Relaxed structures: Fm-3m Cu(110) on P21/m HfS3(001)

2 cells of Cu(110) on 1 of HfS3(001), with [001] along [010]; the film is strained by +0.9% and +0.6% in the plane and −0.3% along its normal. The learned potential PET-MAD placed the film on the substrate, for up to three pairs of terminations. DFT then relaxed up to 6 Å on each side of the interface, with the rest of the substrate held and the rest of the film rigid, and the same atoms of each slab alone.

The interface (Cu20Hf6S18), relaxed in r2SCAN+rVV10:
44
Lattice="3.5909 0 0 0 5.0957 0 0 0 50.4" pbc="T T F"
S 0.893 1.917 6.761
S 0.899 4.937 6.751
Hf 2.691 0.877 8.31
S 2.692 3.425 9.211
S 0.897 0.874 10.158
Hf 0.898 3.424 11.056
S 2.693 2.38 12.601
S 2.693 4.452 12.616
S 0.898 1.025 15.659
S 0.898 3.098 15.674
Hf 2.693 2.054 17.219
S 2.693 4.603 18.121
S 0.898 2.053 19.073
Hf 0.898 4.602 19.974
S 2.693 0.535 21.535
S 2.693 3.558 21.52
S 0.898 2.203 24.577
S 0.898 4.276 24.593
Hf 2.693 3.232 26.138
S 2.693 0.685 27.091
S 0.898 3.232 27.968
Hf 0.898 0.685 28.969
S 2.693 1.985 30.35
S 2.693 4.481 30.35
Cu 2.683 1.95 32.577
Cu 2.683 4.516 32.577
Cu 0.888 0.685 33.793
Cu 0.888 3.233 33.776
Cu 2.683 1.961 35.006
Cu 2.683 4.508 35.006
Cu 0.887 0.689 36.292
Cu 0.887 3.237 36.285
Cu 2.682 1.964 37.507
Cu 2.682 4.512 37.507
Cu 0.887 0.69 38.775
Cu 0.887 3.238 38.775
Cu 2.682 1.964 40.007
Cu 2.682 4.512 40.007
Cu 0.887 0.692 41.235
Cu 0.887 3.239 41.235
Cu 2.681 1.962 42.53
Cu 2.681 4.51 42.53
Cu 0.885 0.686 43.652
Cu 0.885 3.234 43.652

The strained slab of Fm-3m Cu(110) alone (Cu20), relaxed in r2SCAN+rVV10:
20
Lattice="3.5909 0 0 0 5.0957 0 0 0 24" pbc="T T F"
Cu 2.681 1.965 6.464
Cu 2.681 4.513 6.464
Cu 0.886 0.692 7.576
Cu 0.886 3.24 7.576
Cu 2.682 1.966 8.883
Cu 2.682 4.514 8.883
Cu 0.886 0.692 10.118
Cu 0.886 3.24 10.118
Cu 2.682 1.966 11.364
Cu 2.682 4.514 11.364
Cu 0.886 0.692 12.62
Cu 0.886 3.24 12.62
Cu 2.682 1.966 13.851
Cu 2.682 4.514 13.851
Cu 0.886 0.693 15.079
Cu 0.886 3.241 15.079
Cu 2.68 1.964 16.375
Cu 2.68 4.512 16.375
Cu 0.884 0.688 17.496
Cu 0.884 3.236 17.496
